Relaxed point defects in AsMoTe2 (P-3m1)

Each is one defect in a periodic cell, named by the atoms that it adds and removes. Nearby atoms may have rearranged, and its site needn't be the most stable one. Unless it was free, the lattice is the bulk crystal's, which may come from another functional.

One Mo vacancy (As18Mo17Te36, charge -2, atomic moments summing to 1.8 μB), loosely relaxed in r2SCAN+rVV10:
71
Lattice="10.6513 0 0 5.3256 9.2243 0 0 0 18.7682" pbc="T T T"
As 7.119 2.027 0.726
As 10.63 2.042 0.721
As 14.193 8.226 0.729
As 3.537 2.036 0.793
As 5.299 5.095 0.784
As 8.863 5.106 0.762
As 12.41 5.116 0.79
As 7.08 8.178 0.772
As 10.64 8.184 0.756
Te 5.364 1.005 3.923
Te 12.437 7.241 3.944
Te 5.339 7.136 3.999
Te 8.93 7.223 3.965
Te 1.784 0.946 4.054
Te 3.478 4.061 4.11
Te 7.139 4.1 4.051
Te 10.618 4.154 4.08
Te 9.084 1.123 4.267
Mo 3.649 1.895 5.801
Mo 7.003 2.021 5.809
Mo 5.346 5.125 5.808
Mo 8.872 5.292 5.818
Mo 12.357 5.312 5.816
Mo 7.146 8.071 5.797
Mo 14.207 8.087 5.807
Mo 10.699 8.252 5.808
Te 9.085 1.126 7.354
Te 1.743 0.969 7.508
Te 3.483 4.055 7.511
Te 7.131 4.097 7.573
Te 10.612 4.191 7.584
Te 5.343 7.14 7.611
Te 8.917 7.246 7.65
Te 5.353 1.006 7.688
Te 12.436 7.251 7.676
Te 3.538 2.039 11.104
Te 7.101 2.041 11.114
Te 10.643 2.043 11.112
Te 5.313 5.111 11.108
Te 8.866 5.118 11.108
Te 12.416 5.115 11.103
Te 7.092 8.191 11.111
Te 10.644 8.191 11.121
Te 14.199 8.198 11.116
Mo 1.773 1.021 12.909
Mo 5.321 1.025 12.909
Mo 8.875 1.023 12.918
Mo 3.541 4.09 12.911
Mo 7.094 4.094 12.91
Mo 10.647 4.1 12.907
Mo 5.322 7.165 12.91
Mo 8.868 7.168 12.914
Mo 12.427 7.167 12.91
Te 3.542 2.04 14.705
Te 7.092 2.043 14.707
Te 10.649 2.047 14.708
Te 5.314 5.112 14.703
Te 8.867 5.115 14.706
Te 12.418 5.115 14.703
Te 7.091 8.191 14.706
Te 10.644 8.191 14.701
Te 14.197 8.189 14.706
As 8.881 1.025 18.071
As 7.071 4.1 18.139
As 10.648 4.114 18.136
As 5.309 7.137 18.148
As 8.863 7.166 18.149
As 12.424 7.158 18.149
As 1.782 1.002 18.152
As 5.308 1.023 18.153
As 3.533 4.084 18.153

One Mo vacancy (As18Mo17Te36, charge -4), relaxed in r2SCAN+rVV10:
71
Lattice="10.6513 0 0 5.3256 9.2243 0 0 0 18.7682" pbc="T T T"
As 7.105 2.034 0.761
As 10.639 2.041 0.75
As 3.529 2.051 0.773
As 5.311 5.1 0.77
As 8.868 5.102 0.801
As 12.428 5.114 0.782
As 7.077 8.196 0.799
As 10.648 8.186 0.782
As 14.191 8.206 0.764
Te 5.323 1.017 3.92
Te 8.889 7.238 3.945
Te 1.776 0.985 4.021
Te 10.644 4.194 4.009
Te 5.325 7.129 4.01
Te 12.436 7.229 4.009
Te 3.527 4.078 4.057
Te 7.194 4.073 4.094
Te 9.056 1.117 4.255
Mo 6.99 1.933 5.813
Mo 3.651 1.964 5.798
Mo 5.338 5.096 5.811
Mo 12.425 5.205 5.794
Mo 8.926 5.34 5.828
Mo 7.124 8.084 5.801
Mo 14.232 8.125 5.829
Mo 10.615 8.271 5.799
Te 1.693 1.019 7.468
Te 7.186 4.067 7.531
Te 8.903 1.024 7.62
Te 3.512 4.06 7.553
Te 10.606 4.169 7.561
Te 5.346 7.124 7.613
Te 12.411 7.21 7.599
Te 5.319 1.01 7.689
Te 8.885 7.273 7.659
Te 3.539 2.031 11.085
Te 7.109 2.036 11.086
Te 10.653 2.048 11.119
Te 5.324 5.115 11.12
Te 8.876 5.126 11.088
Te 12.422 5.119 11.087
Te 7.099 8.2 11.086
Te 10.653 8.192 11.111
Te 14.198 8.198 11.084
Mo 1.79 1.005 12.905
Mo 5.33 1.037 12.897
Mo 8.863 1.004 12.9
Mo 3.529 4.078 12.899
Mo 7.125 4.084 12.903
Mo 10.653 4.126 12.9
Mo 5.326 7.197 12.904
Mo 8.862 7.17 12.902
Mo 12.446 7.165 12.902
Te 3.548 2.04 14.702
Te 7.102 2.039 14.701
Te 10.651 2.049 14.687
Te 5.319 5.114 14.671
Te 8.874 5.123 14.7
Te 12.427 5.118 14.702
Te 7.097 8.192 14.706
Te 10.652 8.196 14.68
Te 14.199 8.194 14.706
As 1.771 1.005 18.147
As 8.875 1.019 18.117
As 3.553 4.098 18.116
As 7.088 4.091 18.141
As 5.309 7.155 18.149
As 5.313 1.016 18.163
As 10.645 4.112 18.157
As 8.864 7.165 18.19
As 12.422 7.166 18.155

One Mo vacancy (As18Mo17Te36, charge -6), relaxed in r2SCAN+rVV10:
71
Lattice="10.6513 0 0 5.3256 9.2243 0 0 0 18.7682" pbc="T T T"
As 7.097 2.036 0.783
As 10.635 2.033 0.779
As 3.532 2.05 0.792
As 5.308 5.105 0.781
As 8.868 5.101 0.833
As 12.424 5.099 0.8
As 7.083 8.194 0.833
As 10.639 8.187 0.817
As 14.189 8.196 0.793
Te 5.362 1.005 3.925
Te 12.428 7.222 3.943
Te 5.338 7.167 4.037
Te 8.906 7.21 4.002
Te 1.762 1.011 4.077
Te 3.489 4.061 4.103
Te 7.123 4.099 4.054
Te 10.638 4.124 4.05
Te 8.967 1.072 4.169
Mo 3.676 1.909 5.811
Mo 6.976 2.016 5.815
Mo 5.331 5.121 5.813
Mo 8.884 5.234 5.808
Mo 12.367 5.294 5.806
Mo 7.162 8.136 5.813
Mo 14.148 8.095 5.812
Mo 10.692 8.238 5.805
Te 1.756 1.013 7.548
Te 8.953 1.059 7.493
Te 3.484 4.063 7.518
Te 7.127 4.101 7.571
Te 10.638 4.107 7.554
Te 5.338 7.164 7.59
Te 8.913 7.205 7.615
Te 5.354 0.992 7.692
Te 12.418 7.218 7.672
Te 8.881 5.134 11.049
Te 3.548 2.042 11.06
Te 7.121 2.033 11.05
Te 10.656 2.051 11.148
Te 5.33 5.124 11.129
Te 12.425 5.123 11.054
Te 7.114 8.199 11.05
Te 10.653 8.196 11.12
Te 14.197 8.217 11.052
Mo 1.84 0.98 12.892
Mo 8.828 0.998 12.896
Mo 5.337 1.072 12.882
Mo 3.506 4.076 12.885
Mo 7.169 4.065 12.885
Mo 10.647 4.183 12.89
Mo 8.839 7.15 12.889
Mo 12.472 7.149 12.883
Mo 5.331 7.245 12.885
Te 10.661 2.056 14.643
Te 5.329 5.123 14.618
Te 10.658 8.198 14.635
Te 3.555 2.049 14.699
Te 7.103 2.044 14.707
Te 8.871 5.13 14.706
Te 12.432 5.125 14.702
Te 7.106 8.191 14.707
Te 14.199 8.198 14.705
As 8.87 1.013 18.142
As 3.551 4.095 18.12
As 1.769 1.002 18.172
As 5.315 1.008 18.182
As 7.091 4.096 18.15
As 10.637 4.098 18.176
As 5.317 7.163 18.16
As 8.859 7.159 18.216
As 12.414 7.164 18.187

One Mo vacancy (As18Mo17Te36, charge -1, atomic moments summing to 0.6 μB), loosely relaxed in r2SCAN+rVV10:
71
Lattice="10.6513 0 0 5.3256 9.2243 0 0 0 18.7682" pbc="T T T"
As 10.641 8.188 0.641
As 3.535 2.035 0.682
As 7.103 2.028 0.687
As 10.64 2.036 0.698
As 5.301 5.1 0.7
As 8.869 5.119 0.685
As 12.414 5.113 0.683
As 7.099 8.189 0.686
As 14.189 8.201 0.688
Te 5.356 0.993 3.923
Te 12.418 7.23 3.928
Te 5.342 7.167 4.027
Te 8.94 7.193 3.979
Te 1.762 1.015 4.142
Te 3.509 4.076 4.089
Te 7.119 4.112 4.05
Te 10.64 4.108 4.13
Te 9.002 1.105 4.315
Mo 3.691 1.924 5.821
Mo 6.934 2.052 5.828
Mo 5.337 5.127 5.821
Mo 8.837 5.253 5.843
Mo 12.393 5.305 5.81
Mo 7.175 8.094 5.814
Mo 14.146 8.051 5.826
Mo 10.701 8.235 5.823
Te 9.003 1.097 7.341
Te 1.756 1.025 7.496
Te 3.503 4.078 7.54
Te 10.642 4.118 7.524
Te 7.104 4.112 7.611
Te 5.346 7.167 7.61
Te 5.352 0.99 7.721
Te 8.924 7.226 7.677
Te 12.411 7.209 7.71
Te 3.544 2.044 11.144
Te 7.108 2.044 11.145
Te 10.649 2.043 11.139
Te 5.32 5.116 11.142
Te 8.876 5.12 11.148
Te 12.423 5.116 11.145
Te 7.098 8.194 11.148
Te 14.204 8.199 11.144
Te 10.65 8.193 11.169
Mo 1.773 1.021 12.942
Mo 5.328 1.029 12.942
Mo 8.882 1.023 12.944
Mo 3.549 4.096 12.943
Mo 7.102 4.097 12.94
Mo 10.653 4.094 12.943
Mo 5.325 7.17 12.94
Mo 12.435 7.167 12.945
Mo 8.874 7.17 12.951
Te 3.547 2.043 14.736
Te 7.099 2.045 14.735
Te 10.65 2.044 14.738
Te 5.323 5.117 14.735
Te 8.872 5.115 14.738
Te 12.423 5.116 14.739
Te 7.094 8.193 14.739
Te 10.653 8.195 14.737
Te 14.201 8.192 14.737
As 1.76 1.017 18.073
As 5.323 1.032 18.062
As 8.88 1.021 18.067
As 3.539 4.088 18.071
As 7.091 4.091 18.088
As 10.643 4.085 18.076
As 5.32 7.159 18.094
As 8.861 7.159 18.052
As 12.434 7.162 18.06

One Mo vacancy (As18Mo17Te36, charge -3, atomic moments summing to 0.9 μB), relaxed in r2SCAN+rVV10:
71
Lattice="10.6513 0 0 5.3256 9.2243 0 0 0 18.7682" pbc="T T T"
As 10.639 2.04 0.741
As 3.529 2.041 0.808
As 7.116 2.026 0.768
As 5.301 5.094 0.821
As 8.863 5.101 0.818
As 12.417 5.113 0.819
As 7.074 8.192 0.8
As 10.636 8.18 0.796
As 14.191 8.225 0.763
Te 5.354 1.003 3.893
Te 5.336 7.123 4.011
Te 8.919 7.249 3.96
Te 12.425 7.24 3.964
Te 1.756 0.977 4.114
Te 3.483 4.054 4.115
Te 7.154 4.089 4.086
Te 10.619 4.166 4.067
Te 9.064 1.12 4.279
Mo 3.704 1.895 5.819
Mo 6.961 1.968 5.818
Mo 5.331 5.115 5.819
Mo 8.898 5.329 5.819
Mo 12.367 5.296 5.819
Mo 7.14 8.065 5.809
Mo 14.203 8.088 5.818
Mo 10.675 8.282 5.817
Te 9.072 1.118 7.378
Te 1.732 0.989 7.483
Te 3.482 4.055 7.527
Te 7.156 4.088 7.55
Te 10.61 4.185 7.584
Te 5.342 7.126 7.618
Te 5.362 0.997 7.736
Te 12.427 7.245 7.669
Te 8.913 7.259 7.67
Te 3.54 2.039 11.072
Te 7.107 2.044 11.083
Te 10.649 2.046 11.083
Te 5.318 5.109 11.073
Te 8.87 5.119 11.074
Te 12.42 5.117 11.069
Te 7.092 8.192 11.082
Te 10.646 8.188 11.092
Te 14.203 8.197 11.085
Mo 1.776 1.022 12.884
Mo 5.326 1.025 12.878
Mo 8.88 1.023 12.889
Mo 3.545 4.09 12.881
Mo 7.097 4.095 12.882
Mo 10.652 4.104 12.88
Mo 5.321 7.162 12.881
Mo 8.868 7.166 12.887
Mo 12.431 7.168 12.882
Te 3.548 2.04 14.675
Te 7.095 2.042 14.678
Te 10.651 2.049 14.681
Te 5.316 5.111 14.675
Te 8.868 5.113 14.678
Te 12.423 5.116 14.675
Te 7.089 8.189 14.678
Te 10.645 8.191 14.672
Te 14.2 8.19 14.679
As 8.879 1.025 18.104
As 1.779 1.003 18.155
As 5.311 1.016 18.188
As 3.54 4.09 18.168
As 7.075 4.095 18.176
As 10.643 4.123 18.169
As 5.306 7.139 18.181
As 8.858 7.156 18.193
As 12.419 7.161 18.182

One Mo vacancy (As18Mo17Te36, charge +1, atomic moments summing to 2.6 μB), relaxed in r2SCAN+rVV10:
71
Lattice="10.6513 0 0 5.3256 9.2243 0 0 0 18.7682" pbc="T T T"
As 3.536 2.035 0.729
As 7.106 2.044 0.706
As 10.64 2.047 0.698
As 5.317 5.122 0.703
As 8.874 5.125 0.699
As 12.406 5.126 0.723
As 7.098 8.205 0.698
As 10.645 8.198 0.702
As 14.199 8.211 0.704
Te 5.39 1.024 3.885
Te 8.959 7.239 3.911
Te 12.451 7.252 3.883
Te 3.545 4.099 4.026
Te 7.141 4.142 3.964
Te 5.375 7.198 3.963
Te 1.772 1.025 4.091
Te 10.649 4.139 4.07
Te 9.066 1.138 4.244
Mo 3.673 1.959 5.74
Mo 7.002 2.096 5.747
Mo 12.412 5.291 5.736
Mo 5.374 5.161 5.755
Mo 8.869 5.27 5.751
Mo 7.208 8.128 5.756
Mo 14.188 8.095 5.75
Mo 10.729 8.255 5.757
Te 9.045 1.125 7.304
Te 1.819 0.994 7.496
Te 3.537 4.096 7.475
Te 10.651 4.176 7.491
Te 5.371 1.022 7.639
Te 7.131 4.14 7.553
Te 5.37 7.185 7.559
Te 8.966 7.236 7.612
Te 12.439 7.23 7.637
Te 3.514 2.015 11.183
Te 7.074 2.014 11.19
Te 10.615 2.012 11.186
Te 5.292 5.088 11.185
Te 8.841 5.089 11.189
Te 12.392 5.087 11.183
Te 7.067 8.161 11.189
Te 10.619 8.163 11.192
Te 14.172 8.167 11.19
Mo 1.746 0.991 12.986
Mo 5.295 0.992 12.986
Mo 8.848 0.991 12.995
Mo 3.52 4.065 12.986
Mo 7.07 4.066 12.99
Mo 10.623 4.066 12.986
Mo 5.297 7.139 12.991
Mo 8.848 7.141 12.99
Mo 12.398 7.139 12.987
Te 3.516 2.01 14.777
Te 7.063 2.01 14.78
Te 10.62 2.011 14.777
Te 5.288 5.083 14.779
Te 8.843 5.084 14.778
Te 12.393 5.084 14.777
Te 7.068 8.16 14.779
Te 10.62 8.161 14.778
Te 14.167 8.156 14.781
As 1.774 1.031 18.094
As 5.32 1.031 18.11
As 8.874 1.029 18.08
As 3.535 4.092 18.123
As 7.098 4.097 18.099
As 10.65 4.103 18.094
As 5.321 7.179 18.098
As 8.875 7.179 18.088
As 12.427 7.175 18.106

One As vacancy (As17Mo18Te36, charge -1), loosely relaxed in r2SCAN+rVV10:
71
Lattice="10.6513 0 0 5.3256 9.2243 0 0 0 18.7682" pbc="T T T"
As 3.704 1.982 0.659
As 5.526 5.139 0.667
As 7.312 2.202 0.77
As 14.132 8.124 0.82
As 10.577 8.26 0.763
As 6.908 8.358 0.783
As 12.463 4.84 0.886
Te 1.76 1.039 4.032
Te 5.323 1.027 4.034
Te 8.877 1.027 4.03
Te 3.55 4.093 4.03
Te 7.104 4.106 4.041
Te 10.625 4.091 4.032
Te 5.318 7.169 4.038
Te 8.859 7.165 4.025
Te 12.407 7.164 4.03
Mo 3.54 2.044 5.829
Mo 7.092 2.047 5.827
Mo 10.636 2.045 5.843
Mo 5.315 5.116 5.832
Mo 8.861 5.121 5.843
Mo 12.411 5.109 5.821
Mo 7.087 8.2 5.824
Mo 10.632 8.193 5.823
Mo 14.183 8.191 5.821
Te 1.77 1.023 7.62
Te 5.319 1.02 7.617
Te 8.861 1.015 7.62
Te 3.538 4.096 7.618
Te 7.09 4.095 7.628
Te 10.644 4.099 7.627
Te 5.314 7.175 7.615
Te 8.864 7.179 7.62
Te 12.411 7.166 7.61
Te 3.519 2.041 11.166
Te 7.064 2.038 11.161
Te 10.615 2.039 11.158
Te 5.282 5.11 11.156
Te 8.836 5.117 11.155
Te 12.388 5.114 11.163
Te 7.054 8.191 11.158
Te 10.616 8.189 11.164
Te 14.149 8.185 11.156
Mo 8.844 1.012 12.947
Mo 7.067 4.094 12.947
Mo 10.615 4.093 12.947
Mo 5.275 7.166 12.943
Mo 8.838 7.17 12.946
Mo 1.742 1.021 12.95
Mo 5.297 1.016 12.958
Mo 3.513 4.095 12.955
Mo 12.388 7.162 12.959
Te 3.518 2.043 14.75
Te 7.078 2.039 14.743
Te 10.611 2.038 14.744
Te 5.288 5.117 14.745
Te 8.84 5.122 14.743
Te 7.043 8.182 14.729
Te 12.378 5.105 14.759
Te 10.61 8.182 14.753
Te 14.155 8.188 14.759
As 2.12 0.849 17.901
As 7.186 4.051 17.9
As 8.696 7.697 18.021
As 5.241 7.234 18.143
As 5.609 1.05 18.176
As 3.638 4.113 18.184
As 9.078 1.053 18.331
As 12.3 6.96 18.275
As 10.84 3.303 18.353
As 9.241 5.072 18.684

One Te vacancy (As18Mo18Te35, charge -2, atomic moments summing to 1.8 μB), loosely relaxed in r2SCAN+rVV10:
71
Lattice="10.6513 0 0 5.3256 9.2243 0 0 0 18.7682" pbc="T T T"
As 3.541 2.044 0.645
As 7.087 2.06 0.645
As 5.33 5.121 0.613
As 8.87 5.142 0.622
As 12.42 5.114 0.644
As 7.117 8.176 0.628
As 10.656 8.202 0.614
As 14.202 8.175 0.649
As 10.632 2.035 0.751
Te 1.782 1.031 4.039
Te 5.33 1.033 4.038
Te 8.878 1.03 4.04
Te 3.557 4.107 4.035
Te 7.106 4.107 4.036
Te 10.656 4.107 4.041
Te 5.331 7.18 4.038
Te 8.881 7.182 4.038
Te 12.432 7.181 4.038
Mo 3.552 2.055 5.832
Mo 7.101 2.056 5.832
Mo 10.652 2.051 5.831
Mo 5.328 5.125 5.831
Mo 8.874 5.128 5.833
Mo 12.431 5.127 5.831
Mo 7.102 8.203 5.832
Mo 10.652 8.204 5.831
Mo 14.203 8.202 5.832
Te 1.781 1.031 7.63
Te 5.33 1.032 7.632
Te 8.88 1.03 7.631
Te 3.557 4.106 7.631
Te 7.104 4.106 7.633
Te 10.656 4.106 7.628
Te 5.33 7.179 7.628
Te 8.881 7.183 7.631
Te 12.43 7.181 7.63
Te 10.654 2.058 11.11
Te 3.543 2.041 11.183
Te 7.112 2.039 11.183
Te 5.324 5.118 11.19
Te 8.868 5.141 11.167
Te 12.429 5.131 11.173
Te 7.108 8.188 11.167
Te 10.654 8.202 11.22
Te 14.199 8.198 11.171
Mo 1.718 1.014 12.895
Mo 8.95 1.037 12.898
Mo 10.638 4.082 12.89
Mo 5.33 1.036 12.983
Mo 3.546 4.102 12.978
Mo 7.115 4.106 12.975
Mo 5.332 7.182 12.97
Mo 8.864 7.173 12.986
Mo 12.446 7.173 12.985
Te 3.456 2.036 14.738
Te 7.194 2.041 14.739
Te 5.322 5.12 14.75
Te 12.38 5.054 14.748
Te 8.918 5.054 14.757
Te 10.656 8.203 14.758
Te 7.051 8.265 14.762
Te 14.248 8.267 14.755
As 5.322 1.04 18.009
As 3.542 4.09 18.018
As 7.115 4.092 18.001
As 5.327 7.186 18.007
As 8.89 7.181 17.984
As 12.437 7.16 18.011
As 1.728 1.049 18.067
As 8.895 1.031 18.07
As 10.654 4.038 18.064

One Te vacancy (As18Mo18Te35, charge -1, atomic moments summing to 0.9 μB), loosely relaxed in r2SCAN+rVV10:
71
Lattice="10.6513 0 0 5.3256 9.2243 0 0 0 18.7682" pbc="T T T"
As 3.542 2.047 0.647
As 5.333 5.116 0.614
As 8.872 5.14 0.623
As 12.423 5.113 0.644
As 7.117 8.176 0.636
As 10.655 8.201 0.623
As 7.086 2.062 0.652
As 14.203 8.171 0.661
As 10.633 2.035 0.752
Te 1.781 1.031 4.041
Te 5.331 1.033 4.038
Te 8.878 1.03 4.042
Te 3.558 4.107 4.038
Te 7.106 4.108 4.039
Te 10.656 4.109 4.041
Te 5.331 7.179 4.038
Te 8.883 7.182 4.04
Te 12.431 7.182 4.039
Mo 3.553 2.053 5.832
Mo 7.099 2.054 5.833
Mo 10.652 2.053 5.832
Mo 5.328 5.128 5.834
Mo 8.876 5.129 5.834
Mo 12.429 5.128 5.833
Mo 7.101 8.201 5.832
Mo 10.654 8.206 5.833
Mo 14.204 8.2 5.832
Te 1.781 1.031 7.625
Te 5.33 1.034 7.632
Te 8.879 1.03 7.625
Te 3.556 4.106 7.628
Te 7.106 4.106 7.63
Te 10.656 4.109 7.626
Te 5.331 7.18 7.628
Te 8.882 7.184 7.626
Te 12.431 7.182 7.628
Te 10.656 2.088 11.059
Te 8.861 5.157 11.148
Te 3.512 2.017 11.208
Te 7.143 2.013 11.216
Te 5.323 5.108 11.183
Te 12.435 5.143 11.163
Te 7.108 8.205 11.161
Te 10.654 8.206 11.205
Te 14.199 8.225 11.18
Mo 1.617 1 12.903
Mo 9.06 1.046 12.927
Mo 10.627 4.09 12.866
Mo 5.326 1.015 12.981
Mo 3.539 4.093 12.974
Mo 7.126 4.103 12.966
Mo 5.333 7.19 12.952
Mo 8.866 7.184 12.981
Mo 12.439 7.185 12.983
Te 3.426 2.015 14.719
Te 7.216 2.031 14.719
Te 5.326 5.118 14.74
Te 8.917 5.06 14.748
Te 12.371 5.059 14.734
Te 10.652 8.201 14.771
Te 7.035 8.256 14.77
Te 14.269 8.26 14.757
As 5.323 1.04 18.02
As 3.544 4.09 18.02
As 7.117 4.09 18.005
As 5.328 7.185 18.019
As 8.889 7.181 17.994
As 12.437 7.162 18.023
As 1.729 1.047 18.074
As 8.893 1.026 18.084
As 10.656 4.037 18.067

One interstitial Mo atom (As18Mo19Te36, charge +2), loosely relaxed in r2SCAN+rVV10:
73
Lattice="10.6513 0 0 5.3256 9.2243 0 0 0 18.7682" pbc="T T T"
As 8.871 5.123 0.62
As 12.425 5.13 0.619
As 7.102 8.186 0.647
As 10.657 8.189 0.613
As 14.201 8.19 0.634
As 3.554 2.045 0.671
As 7.093 2.042 0.664
As 10.645 2.047 0.66
As 5.32 5.117 0.66
Te 12.355 7.135 3.837
Te 10.66 4.244 3.857
Te 8.992 7.126 3.854
Te 5.341 1.006 4.016
Te 1.821 1.064 3.996
Te 8.845 1.07 3.986
Te 3.544 4.126 4.009
Te 7.13 4.121 3.971
Te 5.347 7.125 3.986
Mo 3.595 2.081 5.786
Mo 7.075 2.098 5.786
Mo 10.654 2.468 5.783
Mo 5.35 5.079 5.788
Mo 8.905 5.149 5.801
Mo 12.383 5.183 5.802
Mo 7.47 7.988 5.795
Mo 13.835 7.981 5.806
Mo 10.677 8.12 5.805
Mo 5.318 9.21 5.779
Te 5.339 1.02 7.569
Te 1.822 1.056 7.569
Te 8.845 1.059 7.58
Te 3.553 4.115 7.58
Te 7.118 4.112 7.614
Te 5.339 7.131 7.586
Te 10.658 4.218 7.732
Te 8.98 7.121 7.745
Te 12.349 7.127 7.767
Te 3.542 2.042 11.177
Te 7.09 2.041 11.179
Te 10.642 2.041 11.183
Te 5.316 5.115 11.18
Te 8.866 5.114 11.194
Te 12.419 5.115 11.195
Te 7.092 8.19 11.184
Te 10.643 8.194 11.196
Te 14.192 8.19 11.186
Mo 1.772 1.021 12.97
Mo 5.318 1.026 12.973
Mo 8.869 1.02 12.972
Mo 3.548 4.09 12.973
Mo 7.09 4.091 12.971
Mo 10.646 4.091 12.977
Mo 5.321 7.168 12.973
Mo 8.868 7.17 12.978
Mo 12.424 7.17 12.979
Te 3.54 2.04 14.767
Te 7.091 2.04 14.764
Te 10.643 2.036 14.765
Te 5.316 5.114 14.764
Te 8.862 5.111 14.765
Te 12.42 5.111 14.766
Te 7.089 8.193 14.766
Te 10.642 8.194 14.765
Te 14.196 8.193 14.767
As 5.324 1.038 18.045
As 3.561 4.085 18.049
As 7.09 4.087 18.049
As 10.654 4.085 18.031
As 5.333 7.163 18.042
As 8.872 7.178 18.017
As 12.438 7.176 18.005
As 1.779 1.027 18.065
As 8.874 1.032 18.052

One interstitial Mo atom (As18Mo19Te36, charge +4), relaxed in r2SCAN+rVV10:
73
Lattice="10.6513 0 0 5.3256 9.2243 0 0 0 18.7682" pbc="T T T"
As 3.555 2.054 0.603
As 7.101 2.054 0.601
As 10.654 2.054 0.596
As 5.328 5.125 0.6
As 8.878 5.126 0.572
As 12.43 5.125 0.572
As 7.105 8.201 0.596
As 10.653 8.205 0.572
As 14.202 8.201 0.594
Te 10.67 4.247 3.804
Te 8.999 7.13 3.8
Te 12.364 7.145 3.779
Te 8.862 1.084 3.95
Te 7.137 4.13 3.911
Te 5.36 7.144 3.947
Te 5.355 1.03 3.971
Te 1.836 1.071 3.96
Te 3.562 4.137 3.956
Mo 0.007 0.007 5.74
Mo 3.603 2.096 5.739
Mo 7.093 2.118 5.738
Mo 10.667 2.483 5.739
Mo 5.367 5.09 5.737
Mo 8.907 5.152 5.738
Mo 12.397 5.195 5.738
Mo 7.479 8.004 5.741
Mo 13.85 8 5.744
Mo 10.689 8.13 5.739
Te 5.356 1.027 7.513
Te 1.836 1.072 7.53
Te 8.859 1.082 7.538
Te 3.561 4.136 7.526
Te 5.358 7.141 7.54
Te 7.132 4.127 7.569
Te 10.665 4.241 7.682
Te 8.994 7.125 7.687
Te 12.361 7.139 7.709
Te 3.528 2.023 11.266
Te 7.076 2.022 11.267
Te 10.628 2.021 11.267
Te 5.302 5.096 11.267
Te 8.85 5.097 11.274
Te 12.405 5.096 11.273
Te 7.076 8.173 11.268
Te 10.627 8.175 11.273
Te 14.179 8.172 11.269
Mo 1.755 1.001 13.069
Mo 5.305 1.002 13.07
Mo 8.856 1.001 13.069
Mo 3.531 4.074 13.07
Mo 7.079 4.074 13.07
Mo 10.631 4.074 13.07
Mo 5.306 7.149 13.07
Mo 8.855 7.152 13.071
Mo 12.407 7.151 13.07
Te 3.522 2.018 14.844
Te 7.073 2.018 14.844
Te 10.623 2.018 14.844
Te 5.298 5.093 14.844
Te 8.848 5.093 14.844
Te 12.399 5.093 14.844
Te 7.073 8.168 14.844
Te 10.624 8.168 14.845
Te 14.175 8.168 14.844
As 1.783 1.032 18.003
As 5.331 1.04 17.994
As 8.881 1.032 18.003
As 3.564 4.1 17.993
As 7.1 4.101 17.994
As 10.658 4.097 17.982
As 5.332 7.179 18.003
As 8.876 7.185 17.983
As 12.436 7.183 17.982

One interstitial Mo atom (As18Mo19Te36, charge -2), relaxed in r2SCAN+rVV10:
73
Lattice="10.6513 0 0 5.3256 9.2243 0 0 0 18.7682" pbc="T T T"
As 3.532 2.034 0.738
As 10.655 2.034 0.681
As 5.311 5.124 0.74
As 8.88 5.103 0.695
As 12.419 5.094 0.675
As 7.085 8.192 0.684
As 10.636 8.182 0.695
As 14.197 8.186 0.693
As 7.091 2.03 0.763
Te 12.252 7.031 3.744
Te 10.689 4.162 3.925
Te 8.911 7.111 3.853
Te 5.315 1.028 4.032
Te 8.863 1.205 4.001
Te 3.573 4.091 4.029
Te 7.118 4.165 4.034
Te 5.239 7.132 4.137
Te 1.734 0.946 4.165
Mo 13.565 8.296 5.568
Mo 3.564 2.076 5.831
Mo 7.11 2.132 5.795
Mo 12.41 5.149 5.805
Mo 8.999 5.198 5.813
Mo 7.392 7.896 5.842
Mo 10.565 8.076 5.761
Mo 10.64 2.396 5.867
Mo 5.335 5.064 5.873
Mo 15.78 9.079 6.032
Te 5.345 0.993 7.54
Te 1.811 0.999 7.62
Te 3.554 4.106 7.63
Te 7.18 4.121 7.612
Te 12.431 7.188 7.645
Te 8.808 1.113 7.677
Te 10.715 4.243 7.73
Te 9.02 7.123 7.744
Te 5.516 7.066 7.785
Te 3.568 2.053 11.166
Te 7.105 2.054 11.167
Te 10.671 2.056 11.169
Te 5.338 5.12 11.17
Te 8.89 5.127 11.166
Te 12.44 5.136 11.166
Te 7.12 8.207 11.175
Te 10.67 8.199 11.166
Te 14.216 8.204 11.17
Mo 1.798 1.035 12.969
Mo 5.346 1.023 12.967
Mo 8.89 1.035 12.96
Mo 3.563 4.109 12.965
Mo 7.12 4.1 12.968
Mo 10.671 4.114 12.964
Mo 5.344 7.179 12.962
Mo 8.899 7.173 12.965
Mo 12.444 7.18 12.968
Te 7.111 2.05 14.757
Te 3.571 2.055 14.756
Te 10.664 2.054 14.752
Te 5.338 5.124 14.754
Te 8.887 5.124 14.757
Te 12.44 5.128 14.76
Te 7.116 8.201 14.756
Te 10.663 8.198 14.761
Te 14.22 8.207 14.755
As 1.773 1.012 18.06
As 5.319 1.032 18.123
As 8.863 1.025 18.095
As 3.573 4.075 18.099
As 7.081 4.073 18.132
As 10.644 4.081 18.054
As 5.317 7.162 18.074
As 8.867 7.156 18.079
As 12.422 7.163 18.083
